Relaxed structures from a DFT study of Pt on Rh's site at the antiphase boundary on (110) in RhAl (Pm-3m)

They can include metastable forms and reference structures, such as a clean host or a free molecule. Learned potentials proposed many of the starting structures, and made any amorphous part.

A guest at one site (Al66PtRh65), relaxed in r2SCAN:
132
Lattice="0 8.4251 0 -8.9361 0 0 -1.4894 0.828 23.3657" pbc="T T T"
Rh -8.933 1.665 0.919
Rh -5.955 1.665 0.918
Rh -2.976 1.665 0.918
Al -7.444 3.771 0.922
Al -4.465 3.771 0.922
Al -1.487 3.771 0.922
Rh -8.933 5.877 0.918
Rh -5.955 5.877 0.918
Rh -2.976 5.877 0.918
Al -7.444 7.983 0.922
Al -4.465 7.983 0.922
Al -1.487 7.983 0.922
Al -7.444 1.662 3.032
Al -4.466 1.662 3.031
Al -1.487 1.662 3.032
Rh -8.934 3.769 3.017
Rh -5.955 3.769 3.017
Rh -2.976 3.77 3.016
Al -7.444 5.875 3.032
Al -4.466 5.875 3.031
Al -1.487 5.875 3.031
Rh -8.934 7.982 3.017
Rh -5.955 7.982 3.017
Rh -2.976 7.982 3.017
Rh -8.935 1.659 5.114
Rh -5.956 1.659 5.114
Rh -2.977 1.66 5.113
Al -7.445 3.764 5.14
Al -4.465 3.764 5.138
Al -1.488 3.764 5.138
Rh -8.935 5.873 5.114
Rh -5.956 5.873 5.114
Rh -2.977 5.873 5.112
Al -7.445 7.977 5.141
Al -4.466 7.977 5.141
Al -1.487 7.977 5.141
Rh -8.936 3.753 7.195
Rh -5.954 3.753 7.195
Rh -2.977 3.754 7.195
Rh -8.934 7.966 7.201
Rh -5.956 7.966 7.201
Rh -2.977 7.967 7.197
Al -7.444 1.646 7.268
Al -4.465 1.646 7.27
Al -1.488 1.646 7.27
Al -7.444 5.86 7.266
Al -4.464 5.86 7.268
Al -1.489 5.86 7.268
Rh -8.932 1.577 9.302
Rh -5.954 1.577 9.302
Rh -2.975 1.578 9.303
Al -7.445 3.711 9.349
Rh -8.932 5.786 9.302
Rh -5.953 5.786 9.302
Rh -2.975 5.788 9.303
Al -4.461 3.697 9.381
Al -1.493 3.697 9.381
Al -7.445 7.906 9.381
Al -4.462 7.911 9.381
Al -1.492 7.911 9.381
Al -8.951 0.437 11.602
Al -5.934 0.437 11.602
Al -2.974 0.471 11.605
Al -8.959 4.703 11.605
Al -5.927 4.703 11.605
Al -2.974 4.67 11.606
Pt -7.445 2.586 11.675
Rh -4.475 2.586 11.698
Rh -1.479 2.586 11.698
Rh -7.445 6.798 11.694
Rh -4.456 6.8 11.693
Rh -1.498 6.8 11.693
Al -2.975 2.513 13.728
Al -8.934 6.727 13.724
Al -5.952 6.727 13.724
Al -2.975 6.725 13.731
Al -8.951 2.51 13.752
Al -5.936 2.51 13.752
Rh -7.442 4.611 13.785
Rh -4.464 4.618 13.798
Rh -1.484 4.618 13.798
Rh -7.442 8.84 13.788
Rh -4.463 8.832 13.796
Rh -1.485 8.831 13.796
Rh -7.442 2.499 15.88
Rh -4.46 2.499 15.888
Rh -1.488 2.499 15.888
Al -8.932 4.608 15.854
Al -5.954 4.608 15.854
Al -2.975 4.608 15.857
Rh -7.442 6.712 15.875
Rh -4.464 6.712 15.881
Rh -1.484 6.712 15.881
Al -8.932 8.819 15.854
Al -5.953 8.819 15.854
Al -2.975 8.818 15.857
Al -8.933 2.497 17.966
Al -5.954 2.497 17.966
Al -2.975 2.497 17.97
Rh -7.443 4.603 17.976
Rh -4.465 4.603 17.979
Rh -1.486 4.603 17.979
Al -8.932 6.709 17.963
Al -5.954 6.709 17.963
Al -2.975 6.709 17.965
Rh -7.443 8.815 17.976
Rh -4.465 8.814 17.979
Rh -1.485 8.814 17.979
Rh -7.444 2.495 20.078
Rh -4.465 2.494 20.079
Rh -1.486 2.495 20.079
Al -8.933 4.602 20.074
Al -5.954 4.602 20.074
Al -2.976 4.602 20.074
Rh -7.444 6.707 20.076
Rh -4.465 6.707 20.077
Rh -1.486 6.707 20.078
Al -8.933 8.813 20.074
Al -5.954 8.813 20.074
Al -2.976 8.813 20.075
Al -8.933 2.494 22.182
Al -5.955 2.494 22.181
Al -2.976 2.494 22.181
Rh -7.444 4.6 22.18
Rh -4.465 4.6 22.181
Rh -1.486 4.6 22.181
Al -8.933 6.706 22.181
Al -5.954 6.706 22.181
Al -2.976 6.706 22.181
Rh -7.444 8.812 22.181
Rh -4.465 8.812 22.181
Rh -1.486 8.812 22.181

A guest at one site (Al66PtRh65), relaxed in r2SCAN:
132
Lattice="0 8.4251 0 -8.9361 0 0 -1.4894 0.828 23.3657" pbc="T T T"
Rh -8.933 1.665 0.919
Rh -5.955 1.666 0.919
Rh -2.976 1.665 0.919
Al -7.444 3.771 0.923
Al -4.465 3.771 0.923
Al -1.487 3.771 0.923
Rh -8.933 5.878 0.919
Rh -5.955 5.877 0.919
Rh -2.976 5.878 0.919
Al -7.444 7.984 0.924
Al -4.466 7.984 0.924
Al -1.487 7.984 0.924
Al -7.444 1.663 3.032
Al -4.466 1.663 3.032
Al -1.487 1.663 3.032
Rh -8.934 3.77 3.018
Rh -5.955 3.77 3.018
Rh -2.976 3.77 3.017
Al -7.444 5.875 3.033
Al -4.466 5.875 3.033
Al -1.487 5.875 3.033
Rh -8.934 7.983 3.018
Rh -5.955 7.983 3.017
Rh -2.976 7.983 3.017
Rh -8.935 1.661 5.113
Rh -5.956 1.661 5.113
Rh -2.977 1.661 5.112
Al -7.445 3.766 5.141
Al -4.466 3.766 5.142
Al -1.487 3.766 5.142
Rh -8.935 5.873 5.114
Rh -5.956 5.873 5.114
Rh -2.977 5.873 5.113
Al -7.445 7.977 5.141
Al -4.466 7.978 5.14
Al -1.487 7.978 5.14
Rh -8.934 3.755 7.199
Rh -5.956 3.755 7.199
Rh -2.977 3.755 7.197
Rh -8.934 7.966 7.197
Rh -5.956 7.966 7.197
Rh -2.977 7.967 7.194
Al -7.444 1.647 7.265
Al -4.464 1.648 7.267
Al -1.488 1.648 7.267
Al -7.444 5.86 7.27
Al -4.466 5.859 7.27
Al -1.486 5.859 7.27
Rh -8.932 1.578 9.296
Rh -5.953 1.578 9.296
Rh -2.974 1.577 9.3
Rh -8.929 5.788 9.306
Rh -5.956 5.788 9.305
Rh -2.974 5.788 9.302
Al -7.445 3.696 9.383
Al -4.466 3.699 9.383
Al -1.488 3.699 9.382
Al -7.445 7.911 9.38
Al -4.461 7.907 9.373
Al -1.493 7.907 9.373
Al -8.961 0.461 11.571
Al -5.924 0.461 11.571
Al -2.974 0.462 11.601
Al -8.932 4.676 11.604
Al -5.953 4.676 11.604
Al -2.974 4.674 11.601
Rh -7.445 2.581 11.694
Rh -4.465 2.583 11.691
Rh -1.488 2.583 11.691
Rh -7.445 6.81 11.705
Rh -4.465 6.8 11.691
Rh -1.489 6.8 11.691
Al -8.954 2.542 13.72
Al -5.933 2.542 13.72
Al -2.975 2.508 13.724
Al -8.955 6.697 13.723
Al -5.931 6.697 13.724
Al -2.975 6.73 13.723
Rh -7.442 4.618 13.797
Rh -4.454 4.618 13.797
Rh -1.494 4.618 13.797
Pt -7.442 8.834 13.786
Rh -4.471 8.831 13.799
Rh -1.477 8.83 13.799
Rh -7.442 2.488 15.871
Rh -4.464 2.498 15.881
Rh -1.484 2.498 15.881
Al -8.934 4.606 15.854
Al -5.952 4.606 15.854
Al -2.975 4.606 15.859
Rh -7.442 6.72 15.872
Rh -4.464 6.712 15.882
Rh -1.485 6.712 15.882
Al -8.953 8.818 15.884
Al -5.932 8.818 15.884
Al -2.975 8.819 15.857
Al -8.933 2.497 17.966
Al -5.954 2.497 17.966
Al -2.975 2.498 17.968
Rh -7.443 4.601 17.971
Rh -4.466 4.602 17.978
Rh -1.485 4.602 17.978
Al -8.933 6.708 17.967
Al -5.954 6.708 17.966
Al -2.975 6.707 17.969
Rh -7.443 8.814 17.978
Rh -4.461 8.814 17.986
Rh -1.49 8.814 17.986
Rh -7.444 2.494 20.077
Rh -4.465 2.495 20.079
Rh -1.486 2.495 20.079
Al -8.933 4.601 20.074
Al -5.955 4.601 20.074
Al -2.976 4.601 20.076
Rh -7.444 6.707 20.077
Rh -4.465 6.706 20.079
Rh -1.486 6.706 20.079
Al -8.933 8.814 20.078
Al -5.954 8.814 20.078
Al -2.976 8.814 20.082
Al -8.933 2.494 22.182
Al -5.955 2.494 22.182
Al -2.976 2.494 22.183
Rh -7.444 4.6 22.181
Rh -4.465 4.6 22.182
Rh -1.486 4.6 22.182
Al -8.933 6.706 22.182
Al -5.955 6.706 22.182
Al -2.976 6.706 22.183
Rh -7.444 8.813 22.182
Rh -4.466 8.813 22.183
Rh -1.486 8.813 22.183

A guest at one site (Al66PtRh65), relaxed in r2SCAN:
132
Lattice="0 8.4251 0 -8.9361 0 0 -1.4894 0.828 23.3657" pbc="T T T"
Rh -8.933 1.666 0.921
Rh -5.955 1.666 0.921
Rh -2.976 1.666 0.921
Al -7.444 3.772 0.924
Al -4.466 3.772 0.924
Al -1.487 3.772 0.925
Rh -8.933 5.878 0.92
Rh -5.955 5.878 0.919
Rh -2.976 5.878 0.92
Al -7.444 7.984 0.924
Al -4.466 7.984 0.924
Al -1.487 7.983 0.925
Al -7.444 1.664 3.034
Al -4.466 1.664 3.034
Al -1.487 1.664 3.034
Rh -8.934 3.771 3.018
Rh -5.955 3.771 3.018
Rh -2.976 3.771 3.018
Al -7.445 5.876 3.033
Al -4.466 5.876 3.033
Al -1.487 5.876 3.033
Rh -8.934 7.983 3.018
Rh -5.955 7.983 3.018
Rh -2.976 7.984 3.018
Rh -8.934 1.662 5.114
Rh -5.956 1.662 5.114
Rh -2.977 1.662 5.113
Al -7.445 3.767 5.142
Al -4.466 3.767 5.142
Al -1.487 3.767 5.142
Rh -8.935 5.874 5.114
Rh -5.956 5.874 5.114
Rh -2.977 5.874 5.113
Al -7.445 7.979 5.143
Al -4.466 7.979 5.142
Al -1.487 7.979 5.142
Rh -8.934 3.756 7.198
Rh -5.956 3.756 7.198
Rh -2.977 3.757 7.197
Rh -8.934 7.968 7.198
Rh -5.956 7.968 7.198
Rh -2.977 7.968 7.197
Al -7.444 1.649 7.269
Al -4.466 1.649 7.268
Al -1.486 1.649 7.268
Al -7.444 5.862 7.27
Al -4.466 5.862 7.27
Al -1.486 5.862 7.27
Rh -8.932 1.576 9.301
Rh -5.953 1.576 9.301
Rh -2.975 1.575 9.298
Rh -8.931 5.79 9.303
Rh -5.954 5.79 9.303
Rh -2.975 5.791 9.301
Al -7.445 3.699 9.381
Al -4.465 3.7 9.378
Al -1.488 3.7 9.378
Al -7.445 7.911 9.384
Al -4.466 7.911 9.383
Al -1.488 7.911 9.383
Al -8.934 0.461 11.602
Al -5.951 0.461 11.602
Al -2.974 0.459 11.6
Al -8.933 4.675 11.602
Al -5.952 4.675 11.602
Al -2.974 4.678 11.6
Rh -7.445 2.584 11.688
Rh -4.459 2.585 11.678
Rh -1.495 2.585 11.678
Rh -7.445 6.801 11.696
Rh -4.468 6.797 11.691
Rh -1.486 6.797 11.691
Al -8.955 2.512 13.689
Al -5.933 2.512 13.689
Al -2.975 2.511 13.717
Al -8.934 6.724 13.721
Al -5.953 6.724 13.721
Al -2.975 6.724 13.718
Rh -7.442 4.61 13.804
Rh -4.463 4.614 13.794
Rh -1.485 4.614 13.794
Rh -7.442 8.838 13.806
Rh -4.464 8.832 13.795
Rh -1.485 8.832 13.795
Pt -7.442 2.497 15.875
Rh -4.472 2.498 15.882
Rh -1.477 2.498 15.882
Al -8.954 4.634 15.851
Al -5.931 4.634 15.851
Al -2.975 4.601 15.852
Rh -7.442 6.71 15.882
Rh -4.455 6.71 15.881
Rh -1.494 6.71 15.881
Al -8.955 8.789 15.853
Al -5.931 8.789 15.853
Al -2.975 8.823 15.852
Al -8.954 2.495 17.995
Al -5.932 2.495 17.995
Al -2.975 2.496 17.967
Rh -7.443 4.591 17.968
Rh -4.464 4.599 17.978
Rh -1.486 4.599 17.978
Al -8.934 6.708 17.965
Al -5.953 6.708 17.965
Al -2.975 6.708 17.969
Rh -7.443 8.822 17.969
Rh -4.464 8.815 17.978
Rh -1.486 8.815 17.978
Rh -7.444 2.494 20.077
Rh -4.461 2.494 20.086
Rh -1.49 2.494 20.086
Al -8.933 4.601 20.077
Al -5.954 4.601 20.077
Al -2.975 4.602 20.079
Rh -7.444 6.706 20.072
Rh -4.466 6.706 20.077
Rh -1.485 6.706 20.077
Al -8.933 8.812 20.077
Al -5.954 8.812 20.077
Al -2.976 8.811 20.079
Al -8.933 2.494 22.186
Al -5.955 2.494 22.186
Al -2.976 2.494 22.19
Rh -7.444 4.599 22.181
Rh -4.465 4.601 22.183
Rh -1.486 4.601 22.183
Al -8.933 6.706 22.182
Al -5.955 6.706 22.182
Al -2.976 6.706 22.184
Rh -7.444 8.813 22.181
Rh -4.465 8.812 22.183
Rh -1.486 8.812 22.183

A guest at one site (Al66PtRh65), relaxed in r2SCAN:
132
Lattice="0 8.4251 0 -8.9361 0 0 -1.4894 0.828 23.3657" pbc="T T T"
Rh -8.937 1.666 0.928
Rh -5.955 1.666 0.918
Rh -2.972 1.666 0.928
Al -7.444 3.772 0.927
Al -4.465 3.772 0.927
Al -1.487 3.773 0.928
Rh -8.933 5.878 0.919
Rh -5.955 5.878 0.917
Rh -2.977 5.878 0.919
Al -7.444 7.983 0.927
Al -4.465 7.983 0.927
Al -1.487 7.983 0.928
Al -7.444 1.664 3.038
Al -4.466 1.664 3.038
Al -1.487 1.664 3.041
Rh -8.933 3.772 3.02
Rh -5.955 3.77 3.019
Rh -2.976 3.772 3.02
Al -7.444 5.876 3.035
Al -4.466 5.876 3.035
Al -1.487 5.876 3.036
Rh -8.933 7.983 3.02
Rh -5.955 7.985 3.019
Rh -2.976 7.983 3.02
Rh -8.934 1.662 5.117
Rh -5.956 1.662 5.117
Rh -2.977 1.662 5.117
Al -7.445 3.767 5.145
Al -4.466 3.767 5.145
Al -1.487 3.767 5.145
Rh -8.934 5.875 5.116
Rh -5.956 5.875 5.115
Rh -2.977 5.875 5.116
Al -7.445 7.979 5.145
Al -4.466 7.979 5.145
Al -1.487 7.979 5.145
Rh -8.934 3.756 7.2
Rh -5.956 3.756 7.2
Rh -2.977 3.756 7.2
Rh -8.934 7.968 7.2
Rh -5.956 7.968 7.2
Rh -2.977 7.969 7.2
Al -7.444 1.649 7.272
Al -4.465 1.649 7.272
Al -1.486 1.649 7.272
Al -7.444 5.861 7.272
Al -4.465 5.861 7.271
Al -1.487 5.861 7.271
Rh -8.931 1.576 9.303
Rh -5.953 1.576 9.303
Rh -2.975 1.576 9.303
Rh -8.932 5.789 9.303
Rh -5.953 5.789 9.303
Rh -2.974 5.789 9.303
Al -7.445 3.699 9.386
Al -4.466 3.699 9.385
Al -1.487 3.699 9.385
Al -7.445 7.911 9.386
Al -4.466 7.911 9.386
Al -1.487 7.911 9.386
Al -8.932 0.461 11.606
Al -5.953 0.461 11.606
Al -2.974 0.461 11.605
Al -8.932 4.674 11.606
Al -5.953 4.674 11.606
Al -2.974 4.674 11.605
Rh -7.445 2.585 11.689
Rh -4.467 2.584 11.688
Rh -1.487 2.584 11.688
Rh -7.445 6.796 11.691
Rh -4.466 6.797 11.689
Rh -1.487 6.797 11.689
Al -8.933 2.511 13.719
Al -5.954 2.511 13.718
Al -2.976 2.511 13.714
Al -8.933 6.724 13.721
Al -5.954 6.724 13.721
Al -2.975 6.724 13.72
Rh -7.442 4.616 13.795
Rh -4.464 4.617 13.792
Rh -1.485 4.617 13.792
Rh -7.443 8.829 13.794
Rh -4.464 8.828 13.792
Rh -1.485 8.828 13.793
Al -8.933 4.607 15.847
Al -5.953 4.606 15.847
Al -2.975 4.607 15.845
Al -8.933 8.818 15.847
Al -5.953 8.818 15.847
Al -2.975 8.817 15.846
Rh -7.443 2.497 15.88
Rh -4.459 2.498 15.871
Rh -1.49 2.498 15.871
Rh -7.442 6.711 15.883
Rh -4.465 6.71 15.88
Rh -1.484 6.71 15.88
Al -8.954 2.496 17.931
Al -5.933 2.496 17.931
Al -2.975 2.496 17.958
Rh -7.443 4.595 17.983
Rh -4.464 4.6 17.976
Rh -1.486 4.6 17.976
Al -8.934 6.708 17.959
Al -5.953 6.708 17.959
Al -2.975 6.708 17.957
Rh -7.443 8.82 17.984
Rh -4.464 8.815 17.976
Rh -1.486 8.815 17.976
Pt -7.444 2.494 20.074
Rh -4.473 2.494 20.077
Rh -1.478 2.494 20.077
Al -8.954 4.628 20.072
Al -5.933 4.628 20.072
Al -2.976 4.595 20.073
Rh -7.444 6.707 20.076
Rh -4.456 6.706 20.076
Rh -1.495 6.706 20.076
Al -8.954 8.786 20.073
Al -5.933 8.786 20.073
Al -2.976 8.819 20.073
Al -8.954 2.494 22.211
Al -5.934 2.494 22.211
Al -2.976 2.494 22.184
Rh -7.444 4.593 22.173
Rh -4.465 4.599 22.182
Rh -1.486 4.599 22.182
Al -8.934 6.706 22.183
Al -5.954 6.706 22.183
Al -2.976 6.706 22.185
Rh -7.444 8.819 22.173
Rh -4.465 8.814 22.182
Rh -1.487 8.814 22.182

A guest at one site (Al66PtRh65), relaxed in r2SCAN:
132
Lattice="0 8.4251 0 -8.9361 0 0 -1.4894 0.828 23.3657" pbc="T T T"
Rh -8.933 1.665 0.919
Rh -5.955 1.66 0.912
Rh -2.976 1.665 0.92
Al -7.445 3.772 0.925
Al -4.464 3.772 0.925
Al -1.486 3.772 0.927
Rh -8.933 5.88 0.92
Rh -5.955 5.884 0.912
Rh -2.976 5.88 0.92
Al -1.487 7.984 0.926
Al -7.465 7.984 0.953
Al -4.445 7.984 0.953
Al -7.445 1.665 3.037
Al -4.465 1.665 3.037
Al -1.487 1.666 3.038
Rh -8.933 3.771 3.018
Rh -5.955 3.771 3.016
Rh -2.977 3.771 3.018
Al -7.445 5.876 3.037
Al -4.465 5.876 3.037
Al -1.487 5.875 3.038
Rh -8.938 7.984 3.027
Rh -5.955 7.984 3.018
Rh -2.972 7.984 3.027
Rh -8.934 1.663 5.117
Rh -5.956 1.662 5.115
Rh -2.977 1.663 5.117
Al -7.444 3.767 5.146
Al -4.466 3.767 5.146
Al -1.487 3.767 5.146
Rh -8.934 5.874 5.117
Rh -5.956 5.876 5.115
Rh -2.977 5.874 5.117
Al -7.445 7.979 5.148
Al -4.466 7.979 5.148
Al -1.487 7.979 5.152
Rh -8.934 3.756 7.201
Rh -5.956 3.756 7.2
Rh -2.977 3.756 7.201
Rh -8.934 7.969 7.202
Rh -5.956 7.969 7.202
Rh -2.977 7.969 7.202
Al -7.444 1.649 7.273
Al -4.465 1.649 7.273
Al -1.486 1.65 7.274
Al -7.444 5.861 7.273
Al -4.465 5.861 7.273
Al -1.487 5.861 7.274
Rh -8.932 1.576 9.304
Rh -5.953 1.576 9.304
Rh -2.975 1.576 9.304
Rh -8.932 5.789 9.304
Rh -5.953 5.788 9.304
Rh -2.975 5.789 9.304
Al -7.445 3.699 9.387
Al -4.466 3.699 9.387
Al -1.487 3.699 9.387
Al -7.445 7.911 9.388
Al -4.466 7.911 9.388
Al -1.487 7.911 9.388
Al -8.932 0.461 11.607
Al -5.953 0.461 11.607
Al -2.975 0.461 11.607
Al -8.932 4.674 11.607
Al -5.953 4.674 11.607
Al -2.975 4.674 11.607
Rh -7.445 2.584 11.691
Rh -4.467 2.584 11.69
Rh -1.488 2.584 11.69
Rh -7.445 6.796 11.691
Rh -4.466 6.796 11.69
Rh -1.487 6.796 11.69
Al -8.933 2.511 13.721
Al -5.954 2.511 13.721
Al -2.976 2.511 13.721
Al -8.933 6.723 13.722
Al -5.954 6.723 13.722
Al -2.976 6.723 13.721
Rh -7.442 4.616 13.794
Rh -4.464 4.616 13.794
Rh -1.485 4.616 13.794
Rh -7.443 8.829 13.793
Rh -4.464 8.829 13.792
Rh -1.485 8.829 13.792
Al -8.932 4.606 15.849
Al -5.954 4.606 15.849
Al -2.975 4.606 15.848
Al -8.932 8.818 15.847
Al -5.953 8.818 15.847
Al -2.975 8.818 15.843
Rh -7.442 2.497 15.879
Rh -4.464 2.498 15.877
Rh -1.485 2.498 15.878
Rh -7.443 6.711 15.879
Rh -4.464 6.709 15.877
Rh -1.485 6.709 15.878
Al -8.933 2.496 17.958
Al -5.954 2.496 17.957
Al -2.975 2.497 17.956
Rh -7.443 4.601 17.978
Rh -4.465 4.601 17.976
Rh -1.485 4.601 17.976
Al -8.933 6.707 17.957
Al -5.953 6.708 17.957
Al -2.975 6.707 17.956
Rh -7.443 8.813 17.977
Rh -4.46 8.814 17.968
Rh -1.49 8.813 17.968
Al -8.954 8.813 20.042
Al -5.934 8.813 20.042
Rh -7.444 2.488 20.083
Rh -4.465 2.493 20.075
Rh -1.486 2.493 20.075
Al -8.934 4.601 20.069
Al -5.953 4.601 20.069
Al -2.976 4.601 20.067
Rh -7.444 6.712 20.083
Rh -4.465 6.708 20.075
Rh -1.486 6.708 20.075
Al -2.976 8.813 20.069
Al -8.954 2.521 22.18
Al -5.933 2.521 22.18
Al -2.976 2.489 22.18
Rh -7.444 4.6 22.18
Rh -4.456 4.6 22.18
Rh -1.495 4.6 22.18
Al -8.954 6.679 22.18
Al -5.933 6.679 22.18
Al -2.976 6.712 22.18
Pt -7.444 8.813 22.18
Rh -4.473 8.813 22.18
Rh -1.479 8.813 22.18
